Relaxed structures from a DFT study of Se on W's site in free-standing monolayer 2H-WSe2

They can include metastable forms and reference structures, such as a clean host or a free molecule. Learned potentials proposed many of the starting structures, and made any amorphous part.

A slab (Se73W35, charge +2), relaxed in r2SCAN+rVV10:
108
Lattice="19.7951 0 0 -9.8975 17.143 0 0 0 19" pbc="T T F"
Se 3.323 1.916 7.824
Se 6.616 1.913 7.834
Se 9.9 1.911 7.831
Se 13.19 1.904 7.829
Se -0.046 2.108 7.791
Se 1.674 4.817 7.824
Se 4.966 4.772 7.832
Se 8.258 4.767 7.829
Se 11.548 4.763 7.835
Se 14.84 4.76 7.832
Se -1.659 4.858 7.791
Se -3.309 7.635 7.831
Se 0.004 7.647 7.83
Se 3.307 7.633 7.824
Se 6.607 7.618 7.828
Se 9.9 7.62 7.836
Se 13.193 7.619 7.825
Se -4.942 10.464 7.836
Se -1.647 10.48 7.825
Se 1.642 10.477 7.826
Se 4.935 10.46 7.831
Se 8.25 10.474 7.831
Se 11.541 10.476 7.841
Se -6.523 13.277 7.804
Se -3.275 13.324 7.836
Se -0.004 13.328 7.829
Se 3.27 13.318 7.834
Se 6.533 13.286 7.81
Se -8.099 16.041 7.8
Se -4.889 16.182 7.83
Se -1.633 16.191 7.829
Se 1.627 16.187 7.835
Se 4.852 16.154 7.805
Se 16.516 1.878 7.856
Se 9.881 13.372 7.882
Se 8.113 16.124 7.859
W 6.631 0.003 9.502
W 9.892 0.008 9.504
W 13.168 0 9.503
Se 0.643 0.371 9.498
W 14.841 2.848 9.494
W 1.69 2.939 9.497
W 4.967 2.868 9.5
W 8.259 2.867 9.502
W 11.548 2.854 9.501
W -1.682 3.016 9.492
W -3.302 5.729 9.495
W 0 5.743 9.495
W 3.318 5.741 9.498
W 6.612 5.719 9.499
W 9.9 5.716 9.501
W 13.198 5.722 9.499
W -1.654 8.586 9.498
W 1.658 8.582 9.498
W 4.953 8.563 9.498
W 8.246 8.574 9.5
W 11.554 8.568 9.502
W 14.836 8.566 9.5
W -6.587 11.419 9.505
W -3.288 11.418 9.502
W -0.004 11.427 9.5
W 3.283 11.414 9.5
W 6.584 11.404 9.499
W 9.887 11.428 9.507
W -8.126 14.178 9.508
W 8.106 14.234 9.522
W -4.924 14.271 9.505
W -1.636 14.288 9.503
W 1.629 14.279 9.502
W 4.916 14.267 9.501
W 6.482 17.046 9.481
W -6.507 17.137 9.502
Se 16.522 1.872 11.12
Se 9.886 13.364 11.145
Se 8.122 16.107 11.145
Se 3.32 1.919 11.176
Se 6.615 1.914 11.169
Se 9.901 1.913 11.173
Se 13.196 1.908 11.171
Se -0.055 2.107 11.198
Se 1.671 4.817 11.17
Se 4.964 4.773 11.167
Se 8.257 4.768 11.172
Se 11.55 4.764 11.165
Se 14.843 4.757 11.16
Se -1.661 4.856 11.196
Se -3.307 7.631 11.164
Se 0.004 7.644 11.164
Se 3.307 7.633 11.172
Se 6.605 7.618 11.17
Se 9.899 7.619 11.166
Se 13.195 7.616 11.175
Se -4.94 10.46 11.169
Se -1.646 10.476 11.175
Se 1.642 10.475 11.173
Se 4.934 10.458 11.167
Se 8.244 10.471 11.172
Se 11.542 10.472 11.169
Se -6.52 13.277 11.209
Se -3.273 13.323 11.17
Se -0.004 13.326 11.175
Se 3.271 13.316 11.168
Se 6.518 13.268 11.198
Se -8.096 16.05 11.207
Se -4.889 16.184 11.176
Se -1.634 16.191 11.177
Se 1.629 16.187 11.171
Se 4.874 16.158 11.193

A slab (Se73W35, charge +2, net moment 2 μB), relaxed in r2SCAN+rVV10:
108
Lattice="19.7951 0 0 -9.8975 17.143 0 0 0 19" pbc="T T F"
Se 3.32 1.915 7.83
Se 6.614 1.91 7.833
Se 9.898 1.909 7.83
Se 13.184 1.908 7.833
Se -0.058 2.116 7.795
Se 1.672 4.825 7.822
Se 4.963 4.77 7.833
Se 8.254 4.764 7.831
Se 11.545 4.763 7.834
Se 14.835 4.767 7.836
Se -1.665 4.858 7.807
Se -3.307 7.637 7.832
Se 0.005 7.647 7.834
Se 3.308 7.634 7.828
Se 6.604 7.614 7.83
Se 9.899 7.614 7.834
Se 13.194 7.616 7.828
Se -4.936 10.459 7.831
Se -1.643 10.478 7.828
Se 1.647 10.478 7.828
Se 4.939 10.46 7.831
Se 8.245 10.461 7.833
Se 11.548 10.462 7.836
Se -6.522 13.271 7.807
Se -3.271 13.321 7.834
Se 0.002 13.328 7.828
Se 3.276 13.318 7.835
Se 6.531 13.281 7.8
Se -8.093 16.033 7.796
Se -4.88 16.176 7.822
Se -1.63 16.188 7.828
Se 1.632 16.188 7.832
Se 4.87 16.156 7.8
Se 16.494 1.902 7.855
Se 9.896 13.329 7.853
Se 8.173 16.145 7.992
W 6.632 -0.001 9.501
W 9.895 0.007 9.501
Se 0.714 0.41 9.499
W 4.968 2.866 9.501
W 8.256 2.863 9.501
W 11.542 2.858 9.501
W 14.833 2.858 9.501
W -1.697 3.005 9.501
W 1.68 2.956 9.5
W -3.309 5.74 9.501
W 0.004 5.747 9.501
W 3.317 5.741 9.501
W 6.609 5.716 9.501
W 9.898 5.713 9.501
W 13.192 5.721 9.501
W -1.652 8.585 9.501
W 1.659 8.584 9.501
W 4.954 8.564 9.501
W 8.247 8.564 9.501
W 11.551 8.562 9.501
W 14.839 8.566 9.501
W -6.579 11.405 9.501
W -3.287 11.417 9.501
W 0.001 11.428 9.501
W 3.291 11.414 9.501
W 6.584 11.407 9.501
W 9.894 11.415 9.501
W -8.144 14.167 9.501
W 8.139 14.17 9.502
W -4.917 14.271 9.501
W -1.632 14.286 9.501
W 1.635 14.283 9.501
W 4.926 14.272 9.502
W -6.494 17.118 9.5
W 3.275 17.141 9.502
W 6.445 17.101 9.502
Se 8.171 16.144 11.014
Se 16.494 1.903 11.148
Se 9.896 13.329 11.15
Se 3.32 1.915 11.171
Se 6.614 1.91 11.169
Se 9.898 1.91 11.172
Se 13.184 1.908 11.17
Se -0.058 2.115 11.205
Se 1.672 4.824 11.179
Se 4.962 4.77 11.169
Se 8.254 4.764 11.171
Se 11.544 4.764 11.169
Se 14.835 4.767 11.167
Se -1.665 4.858 11.195
Se -3.307 7.637 11.171
Se 0.005 7.647 11.168
Se 3.308 7.634 11.174
Se 6.604 7.614 11.172
Se 9.899 7.614 11.169
Se 13.194 7.616 11.175
Se -4.936 10.459 11.171
Se -1.643 10.478 11.175
Se 1.647 10.478 11.174
Se 4.939 10.459 11.172
Se 8.245 10.461 11.169
Se 11.548 10.462 11.167
Se -6.522 13.271 11.195
Se -3.271 13.322 11.168
Se 0.002 13.328 11.174
Se 3.275 13.318 11.168
Se 6.531 13.28 11.203
Se -8.094 16.034 11.204
Se -4.881 16.177 11.18
Se -1.63 16.188 11.174
Se 1.632 16.188 11.171
Se 4.87 16.156 11.204

A slab (Se73W35, charge +2, net moment 4 μB), relaxed in r2SCAN+rVV10:
108
Lattice="19.7951 0 0 -9.8975 17.143 0 0 0 19" pbc="T T F"
Se 3.31 1.911 7.829
Se 6.61 1.912 7.832
Se 9.899 1.908 7.83
Se 13.184 1.905 7.834
Se -0.052 2.091 7.773
Se -1.661 4.843 7.809
Se 1.67 4.817 7.827
Se 4.961 4.768 7.832
Se 8.25 4.762 7.826
Se 11.547 4.767 7.833
Se 14.844 4.768 7.828
Se -3.301 7.639 7.83
Se 0.008 7.645 7.828
Se 3.304 7.634 7.824
Se 6.601 7.618 7.83
Se 9.902 7.615 7.833
Se 13.195 7.618 7.831
Se -4.934 10.465 7.83
Se -1.646 10.479 7.826
Se 1.648 10.481 7.829
Se 4.943 10.464 7.829
Se 8.242 10.464 7.833
Se 11.551 10.47 7.828
Se -6.534 13.284 7.807
Se -3.274 13.328 7.829
Se 0.003 13.329 7.829
Se 3.279 13.321 7.834
Se 6.541 13.297 7.796
Se -8.111 16.052 7.774
Se -4.891 16.18 7.827
Se -1.634 16.187 7.824
Se 1.637 16.192 7.829
Se 4.891 16.158 7.797
Se 16.487 1.906 7.853
Se 9.893 13.323 7.852
Se 8.174 16.145 7.95
W 6.634 0.003 9.499
W 9.893 0.002 9.499
Se 0.683 0.391 9.502
W 1.67 2.941 9.499
W 4.957 2.862 9.499
W 8.256 2.865 9.499
W 11.541 2.863 9.499
W 14.829 2.868 9.5
W -1.689 2.985 9.5
W -3.309 5.744 9.5
W 0.002 5.75 9.5
W 3.32 5.743 9.499
W 6.609 5.717 9.499
W 9.891 5.71 9.499
W 13.203 5.714 9.5
W -1.644 8.584 9.5
W 1.658 8.584 9.499
W 4.948 8.566 9.499
W 8.25 8.562 9.499
W 11.551 8.576 9.5
W 14.844 8.57 9.5
W -6.579 11.407 9.5
W -3.286 11.427 9.5
W -0.002 11.427 9.499
W 3.296 11.416 9.499
W 6.582 11.422 9.499
W 9.898 11.407 9.499
W -8.157 14.186 9.5
W 8.155 14.173 9.499
W -4.919 14.27 9.5
W -1.635 14.287 9.5
W 1.638 14.289 9.499
W 4.93 14.274 9.499
W -6.513 17.118 9.5
W 3.286 17.132 9.499
W 6.457 17.118 9.499
Se 8.175 16.146 11.047
Se 16.487 1.906 11.146
Se 9.892 13.323 11.147
Se 3.31 1.912 11.169
Se 6.61 1.912 11.166
Se 9.899 1.908 11.168
Se 13.184 1.905 11.165
Se -0.052 2.092 11.227
Se -1.66 4.843 11.191
Se 1.67 4.817 11.172
Se 4.961 4.767 11.167
Se 8.25 4.762 11.173
Se 11.547 4.767 11.166
Se 14.844 4.768 11.172
Se -3.301 7.639 11.17
Se 0.008 7.645 11.171
Se 3.304 7.634 11.174
Se 6.601 7.618 11.168
Se 9.902 7.615 11.166
Se 13.194 7.617 11.168
Se -4.933 10.464 11.169
Se -1.645 10.479 11.173
Se 1.648 10.481 11.17
Se 4.943 10.464 11.169
Se 8.242 10.464 11.165
Se 11.551 10.47 11.172
Se -6.534 13.284 11.192
Se -3.273 13.328 11.171
Se 0.003 13.329 11.17
Se 3.279 13.321 11.165
Se 6.541 13.298 11.202
Se -8.111 16.052 11.227
Se -4.89 16.181 11.172
Se -1.634 16.188 11.175
Se 1.637 16.192 11.169
Se 4.891 16.158 11.202

A slab (Se73W35), relaxed in r2SCAN+rVV10:
108
Lattice="19.7951 0 0 -9.8975 17.143 0 0 0 19" pbc="T T F"
Se 6.603 1.908 7.838
Se 9.898 1.908 7.834
Se 13.192 1.908 7.838
Se -1.66 4.817 7.83
Se 1.66 4.817 7.831
Se 4.952 4.769 7.835
Se 8.249 4.762 7.835
Se 11.545 4.762 7.835
Se 14.844 4.769 7.835
Se -3.3 7.634 7.83
Se 0 7.64 7.832
Se 3.3 7.634 7.83
Se 6.599 7.615 7.836
Se 9.898 7.614 7.835
Se 13.196 7.615 7.836
Se -4.936 10.462 7.832
Se -1.644 10.476 7.831
Se 1.644 10.476 7.831
Se 4.936 10.462 7.832
Se 8.247 10.466 7.836
Se 11.548 10.466 7.836
Se -6.548 13.284 7.82
Se -3.275 13.317 7.833
Se 0 13.327 7.832
Se 3.275 13.317 7.833
Se 6.548 13.284 7.82
Se 9.898 13.329 7.845
Se -8.045 16.135 7.794
Se 8.045 16.135 7.794
Se -4.87 16.163 7.822
Se -1.629 16.186 7.83
Se 1.629 16.186 7.83
Se 4.87 16.163 7.822
Se 3.291 1.914 7.853
Se 16.505 1.914 7.853
Se 0 1.98 7.878
W 9.898 0.001 9.501
W -1.633 2.926 9.501
W 1.634 2.925 9.502
W 4.949 2.865 9.501
W 8.252 2.858 9.501
W 11.544 2.858 9.501
W 14.846 2.865 9.501
W -3.312 5.747 9.501
W 3.312 5.747 9.501
W 6.601 5.713 9.501
W 9.898 5.713 9.501
W 13.194 5.713 9.501
W 0 5.752 9.501
W -4.947 8.569 9.501
W -1.65 8.582 9.501
W 1.65 8.582 9.501
W 4.947 8.569 9.501
W 8.248 8.565 9.501
W 11.547 8.565 9.501
W -6.581 11.404 9.501
W -3.288 11.418 9.501
W 0 11.428 9.501
W 3.288 11.418 9.501
W 6.581 11.404 9.501
W 9.898 11.414 9.501
W -8.15 14.226 9.501
W 8.151 14.226 9.501
W -4.919 14.259 9.501
W -1.636 14.283 9.501
W 1.636 14.283 9.501
W 4.919 14.259 9.501
Se 9.898 16.333 9.5
W -6.473 17.137 9.501
W -3.262 17.135 9.501
W 3.262 17.135 9.501
W 6.473 17.136 9.501
Se 3.291 1.914 11.149
Se 16.505 1.914 11.148
Se 0 1.982 11.127
Se 6.603 1.908 11.164
Se 9.898 1.908 11.168
Se 13.192 1.908 11.164
Se -1.66 4.817 11.172
Se 1.66 4.817 11.172
Se 4.951 4.769 11.168
Se 8.25 4.762 11.167
Se 11.546 4.762 11.167
Se 14.844 4.769 11.167
Se -3.3 7.634 11.172
Se 0 7.64 11.171
Se 3.3 7.634 11.173
Se 6.599 7.615 11.167
Se 9.898 7.614 11.167
Se 13.196 7.615 11.167
Se -4.936 10.462 11.17
Se -1.644 10.476 11.171
Se 1.644 10.476 11.171
Se 4.936 10.462 11.17
Se 8.247 10.466 11.166
Se 11.548 10.466 11.166
Se -6.548 13.284 11.182
Se -3.275 13.317 11.169
Se 0 13.327 11.171
Se 3.275 13.317 11.169
Se 6.548 13.284 11.182
Se 9.898 13.33 11.157
Se -8.046 16.136 11.206
Se 8.046 16.136 11.206
Se -4.87 16.163 11.18
Se -1.629 16.186 11.172
Se 1.629 16.186 11.172
Se 4.87 16.163 11.179

A slab (Se73W35, net moment 2 μB), relaxed in r2SCAN+rVV10:
108
Lattice="19.7951 0 0 -9.8975 17.143 0 0 0 19" pbc="T T F"
Se 6.598 1.903 7.836
Se 9.898 1.904 7.832
Se 13.198 1.903 7.836
Se 0.001 2.029 7.833
Se -1.657 4.826 7.82
Se 1.657 4.826 7.82
Se 4.949 4.763 7.834
Se 8.248 4.757 7.836
Se 11.548 4.757 7.836
Se 14.847 4.762 7.834
Se -3.303 7.635 7.831
Se 0 7.645 7.832
Se 3.303 7.635 7.831
Se 6.6 7.613 7.834
Se 9.898 7.61 7.833
Se 13.195 7.613 7.834
Se -4.94 10.464 7.83
Se -1.646 10.479 7.83
Se 1.645 10.479 7.83
Se 4.939 10.464 7.829
Se 8.247 10.463 7.835
Se 11.548 10.463 7.835
Se -6.562 13.293 7.829
Se -3.28 13.318 7.833
Se 0 13.329 7.829
Se 3.28 13.317 7.833
Se 6.562 13.292 7.829
Se 9.897 13.322 7.835
Se -8.072 16.138 7.777
Se 8.073 16.137 7.777
Se -4.878 16.157 7.802
Se -1.635 16.186 7.833
Se 1.635 16.186 7.833
Se 4.878 16.157 7.802
Se 3.271 1.907 7.865
Se 16.525 1.907 7.865
W 9.898 0.001 9.5
W 4.95 2.86 9.5
W 8.25 2.851 9.5
W 11.546 2.851 9.5
W 14.846 2.86 9.5
W -1.629 2.958 9.499
W 1.63 2.958 9.5
W -3.308 5.743 9.5
W 3.308 5.743 9.5
W 6.598 5.712 9.5
W 9.898 5.709 9.5
W 13.197 5.712 9.5
W 0 5.752 9.5
W -1.652 8.586 9.5
W 1.652 8.586 9.5
W 4.951 8.571 9.5
W 8.249 8.561 9.5
W 11.546 8.561 9.5
W 14.844 8.571 9.5
W -6.584 11.403 9.5
W -3.293 11.418 9.5
W 0 11.431 9.5
W 3.292 11.418 9.5
W 6.584 11.402 9.5
W 9.897 11.414 9.5
W -8.187 14.229 9.5
W 8.187 14.229 9.5
W -4.923 14.27 9.5
W -1.638 14.281 9.5
W 1.638 14.281 9.5
W 4.922 14.269 9.5
Se 9.898 16.42 9.501
W -6.46 17.103 9.5
W -3.28 17.131 9.5
W 3.281 17.131 9.5
W 6.462 17.102 9.5
Se 3.271 1.908 11.135
Se 16.525 1.907 11.135
Se 6.598 1.903 11.164
Se 9.898 1.904 11.168
Se 13.198 1.903 11.164
Se 0.001 2.028 11.165
Se -1.657 4.826 11.179
Se 1.657 4.826 11.179
Se 4.949 4.763 11.166
Se 8.248 4.757 11.164
Se 11.548 4.757 11.164
Se 14.847 4.762 11.166
Se -3.303 7.635 11.169
Se 0 7.645 11.168
Se 3.303 7.635 11.169
Se 6.6 7.613 11.166
Se 9.898 7.61 11.166
Se 13.195 7.613 11.166
Se -4.94 10.464 11.17
Se -1.646 10.479 11.169
Se 1.645 10.479 11.169
Se 4.939 10.463 11.17
Se 8.247 10.463 11.165
Se 11.548 10.463 11.165
Se -6.562 13.293 11.171
Se -3.28 13.317 11.167
Se 0 13.329 11.171
Se 3.28 13.317 11.167
Se 6.562 13.292 11.171
Se 9.897 13.322 11.165
Se -8.072 16.138 11.223
Se 8.073 16.137 11.223
Se -4.878 16.157 11.199
Se -1.635 16.186 11.167
Se 1.635 16.186 11.167
Se 4.879 16.157 11.198

A slab (Se73W35, charge +1, net moment 1 μB), relaxed in r2SCAN+rVV10:
108
Lattice="19.7951 0 0 -9.8975 17.143 0 0 0 19" pbc="T T F"
Se 6.6 1.907 7.836
Se 9.898 1.906 7.829
Se 13.196 1.907 7.836
Se -1.662 4.836 7.818
Se 1.662 4.835 7.818
Se 4.951 4.765 7.831
Se 8.249 4.758 7.834
Se 11.547 4.757 7.835
Se 14.845 4.764 7.831
Se -3.304 7.636 7.83
Se 0 7.646 7.831
Se 3.304 7.636 7.83
Se 6.601 7.611 7.832
Se 9.898 7.608 7.831
Se 13.195 7.611 7.832
Se -4.939 10.461 7.828
Se -1.646 10.478 7.829
Se 1.645 10.478 7.829
Se 4.939 10.46 7.828
Se 8.247 10.458 7.834
Se 11.548 10.458 7.834
Se -6.558 13.285 7.825
Se -3.278 13.315 7.833
Se 0 13.328 7.828
Se 3.278 13.315 7.833
Se 6.558 13.283 7.825
Se 9.897 13.313 7.83
Se -8.052 16.132 7.795
Se 8.049 16.129 7.793
Se -4.866 16.155 7.808
Se -1.632 16.187 7.831
Se 1.631 16.187 7.832
Se 4.865 16.155 7.808
Se 3.277 1.903 7.863
Se 16.52 1.902 7.864
Se 0.001 2.023 7.86
W 9.897 0.005 9.5
W 4.948 2.864 9.5
W 8.253 2.853 9.5
W 11.543 2.853 9.5
W 14.848 2.864 9.5
W -1.623 2.966 9.5
W 1.626 2.965 9.5
W -3.313 5.743 9.5
W 3.314 5.743 9.5
W 6.599 5.71 9.5
W 9.898 5.709 9.5
W 13.197 5.71 9.5
W 0 5.754 9.5
W -1.652 8.586 9.5
W 1.652 8.586 9.5
W 4.953 8.57 9.5
W 8.25 8.558 9.5
W 11.546 8.558 9.5
W 14.842 8.57 9.5
W -3.293 11.415 9.5
W 0 11.43 9.5
W 3.293 11.415 9.5
W 6.584 11.399 9.5
W 9.897 11.408 9.5
W 13.211 11.399 9.5
W -8.183 14.214 9.5
W 8.183 14.213 9.5
W -4.923 14.266 9.5
W -1.637 14.281 9.5
W 1.637 14.281 9.5
W 4.922 14.264 9.5
Se 9.896 16.385 9.501
W -6.459 17.107 9.5
W -3.274 17.134 9.5
W 3.274 17.134 9.5
W 6.459 17.104 9.5
Se 3.277 1.903 11.137
Se 16.52 1.901 11.136
Se 0.001 2.023 11.141
Se 6.6 1.907 11.164
Se 9.898 1.906 11.171
Se 13.196 1.907 11.164
Se -1.661 4.836 11.182
Se 1.662 4.836 11.181
Se 4.951 4.765 11.169
Se 8.249 4.758 11.165
Se 11.547 4.758 11.165
Se 14.845 4.764 11.169
Se -3.304 7.636 11.17
Se 0 7.646 11.169
Se 3.304 7.636 11.17
Se 6.601 7.611 11.167
Se 9.898 7.608 11.168
Se 13.195 7.611 11.168
Se -4.939 10.461 11.172
Se -1.645 10.478 11.171
Se 1.645 10.478 11.171
Se 4.939 10.46 11.172
Se 8.247 10.457 11.166
Se 11.548 10.458 11.166
Se -6.558 13.285 11.176
Se -3.278 13.315 11.167
Se 0 13.328 11.172
Se 3.278 13.315 11.167
Se 6.558 13.283 11.175
Se 9.897 13.313 11.169
Se -8.052 16.132 11.205
Se 8.05 16.13 11.207
Se -4.867 16.156 11.193
Se -1.632 16.187 11.169
Se 1.631 16.187 11.169
Se 4.866 16.155 11.192

A slab (Se73W35, charge +1, net moment 3 μB), relaxed in r2SCAN+rVV10:
108
Lattice="19.7951 0 0 -9.8975 17.143 0 0 0 19" pbc="T T F"
Se 6.61 1.906 7.835
Se 9.898 1.905 7.832
Se 13.186 1.906 7.835
Se -1.654 4.829 7.8
Se 1.655 4.829 7.8
Se 4.957 4.769 7.836
Se 8.251 4.761 7.835
Se 11.545 4.761 7.835
Se 14.838 4.769 7.836
Se -3.305 7.63 7.832
Se 0 7.64 7.837
Se 3.305 7.63 7.832
Se 6.603 7.616 7.832
Se 9.898 7.612 7.833
Se 13.192 7.616 7.832
Se -4.938 10.461 7.83
Se -1.646 10.476 7.83
Se 1.646 10.476 7.83
Se 4.939 10.461 7.83
Se 8.247 10.463 7.834
Se 11.548 10.463 7.834
Se -6.559 13.288 7.827
Se -3.279 13.316 7.834
Se 0 13.326 7.831
Se 3.279 13.316 7.834
Se 6.56 13.288 7.827
Se 9.898 13.319 7.834
Se -8.056 16.141 7.775
Se 8.056 16.141 7.773
Se -4.874 16.159 7.808
Se -1.633 16.186 7.833
Se 1.633 16.186 7.833
Se 4.874 16.159 7.809
Se 3.303 1.913 7.853
Se 16.492 1.912 7.854
Se 0 1.993 7.945
W 9.897 0.001 9.502
W 4.963 2.864 9.501
W 8.254 2.856 9.501
W 11.541 2.856 9.502
W 14.832 2.864 9.501
W -1.694 2.992 9.5
W 1.694 2.991 9.5
W -3.302 5.732 9.501
W 0 5.733 9.5
W 3.302 5.732 9.501
W 6.604 5.718 9.501
W 9.898 5.713 9.501
W 13.192 5.718 9.501
W -1.656 8.582 9.501
W 1.657 8.582 9.501
W 4.954 8.568 9.501
W 8.25 8.563 9.501
W 11.545 8.563 9.501
W 14.841 8.568 9.501
W -6.583 11.401 9.501
W -3.292 11.415 9.501
W 0 11.426 9.501
W 3.292 11.415 9.501
W 6.584 11.401 9.501
W 9.897 11.412 9.501
W -8.181 14.226 9.499
W 8.182 14.227 9.5
W -4.923 14.267 9.501
W -1.638 14.279 9.501
W 1.638 14.28 9.501
W 4.923 14.267 9.501
Se 9.899 16.353 9.501
W -6.459 17.12 9.5
W -3.275 17.134 9.501
W 3.275 17.135 9.502
W 6.461 17.119 9.501
Se 3.302 1.913 11.147
Se 16.493 1.913 11.147
Se 0 1.99 11.052
Se 6.609 1.906 11.167
Se 9.897 1.905 11.171
Se 13.186 1.906 11.168
Se -1.654 4.829 11.201
Se 1.654 4.829 11.2
Se 4.957 4.769 11.166
Se 8.251 4.761 11.167
Se 11.545 4.761 11.167
Se 14.839 4.769 11.166
Se -3.305 7.63 11.17
Se 0 7.64 11.164
Se 3.305 7.63 11.17
Se 6.603 7.616 11.17
Se 9.898 7.613 11.169
Se 13.192 7.616 11.17
Se -4.938 10.461 11.172
Se -1.646 10.475 11.172
Se 1.646 10.475 11.172
Se 4.939 10.461 11.172
Se 8.247 10.463 11.167
Se 11.548 10.464 11.167
Se -6.56 13.288 11.174
Se -3.279 13.316 11.168
Se 0 13.326 11.172
Se 3.279 13.316 11.169
Se 6.561 13.289 11.174
Se 9.898 13.319 11.166
Se -8.058 16.14 11.225
Se 8.059 16.141 11.227
Se -4.875 16.159 11.195
Se -1.633 16.185 11.17
Se 1.633 16.185 11.17
Se 4.875 16.159 11.194

A slab (Se73W35, charge +1, net moment 1 μB), relaxed in HSE06:
108
Lattice="19.7233 0 0 -9.8616 17.0809 0 0 0 19" pbc="T T F"
Se 6.576 1.901 7.839
Se 9.861 1.9 7.833
Se 13.147 1.901 7.84
Se 8.218 4.742 7.837
Se 11.504 4.741 7.837
Se 14.79 4.75 7.834
Se -1.656 4.821 7.82
Se 1.654 4.821 7.821
Se 4.932 4.75 7.833
Se -3.293 7.611 7.833
Se -0.001 7.621 7.833
Se 3.291 7.611 7.833
Se 6.575 7.585 7.836
Se 9.861 7.581 7.834
Se 13.146 7.585 7.836
Se -4.922 10.424 7.831
Se -1.64 10.442 7.832
Se 1.638 10.442 7.832
Se 4.92 10.424 7.831
Se 8.215 10.42 7.837
Se 11.506 10.42 7.837
Se -6.536 13.237 7.828
Se 6.533 13.236 7.828
Se -3.268 13.268 7.836
Se -0.001 13.281 7.831
Se 3.265 13.268 7.836
Se 9.86 13.263 7.833
Se -8.028 16.071 7.803
Se -4.85 16.098 7.811
Se -1.627 16.129 7.834
Se 1.624 16.129 7.834
Se 4.847 16.097 7.811
Se 8.024 16.07 7.803
Se 3.267 1.897 7.867
Se 16.457 1.895 7.868
Se -0.001 2.02 7.867
W 9.86 0.005 9.5
W 8.222 2.844 9.499
W 11.5 2.844 9.5
W 4.93 2.857 9.499
W 14.792 2.857 9.5
W -1.621 2.96 9.5
W 1.622 2.959 9.499
W -3.303 5.725 9.499
W -0.001 5.737 9.499
W 3.301 5.725 9.499
W 6.574 5.691 9.499
W 9.861 5.69 9.499
W 13.148 5.691 9.5
W 4.934 8.541 9.499
W 8.219 8.528 9.5
W 11.503 8.528 9.5
W 14.788 8.541 9.499
W -1.647 8.556 9.499
W 1.645 8.556 9.499
W -3.282 11.376 9.5
W -0.001 11.39 9.499
W 3.28 11.375 9.5
W 6.558 11.359 9.5
W 9.861 11.367 9.5
W 13.163 11.359 9.5
W -8.157 14.16 9.5
W -4.907 14.214 9.5
W -1.633 14.23 9.5
W 1.63 14.23 9.5
W 4.904 14.214 9.5
W 8.155 14.159 9.5
Se 9.861 16.326 9.5
W -6.438 17.043 9.5
W 6.435 17.04 9.5
W -3.263 17.072 9.5
W 3.26 17.072 9.5
Se 3.267 1.897 11.132
Se 16.457 1.895 11.132
Se 0 2.02 11.132
Se 6.576 1.901 11.159
Se 9.861 1.9 11.166
Se 13.147 1.901 11.16
Se 8.218 4.742 11.162
Se 11.503 4.742 11.162
Se -1.656 4.821 11.178
Se 1.654 4.821 11.178
Se 4.932 4.751 11.165
Se 14.79 4.75 11.165
Se -3.293 7.611 11.166
Se -0.001 7.621 11.166
Se 3.291 7.611 11.166
Se 6.575 7.585 11.163
Se 9.861 7.581 11.165
Se 13.146 7.585 11.163
Se -4.922 10.424 11.168
Se -1.64 10.442 11.167
Se 1.638 10.442 11.167
Se 4.92 10.424 11.168
Se 8.215 10.42 11.162
Se 11.506 10.42 11.162
Se -6.536 13.237 11.172
Se 6.533 13.236 11.172
Se -3.268 13.268 11.163
Se -0.001 13.281 11.168
Se 3.265 13.268 11.164
Se 9.861 13.262 11.167
Se -8.027 16.071 11.197
Se -4.85 16.098 11.188
Se -1.627 16.129 11.165
Se 1.624 16.129 11.165
Se 4.847 16.097 11.188
Se 8.024 16.07 11.197
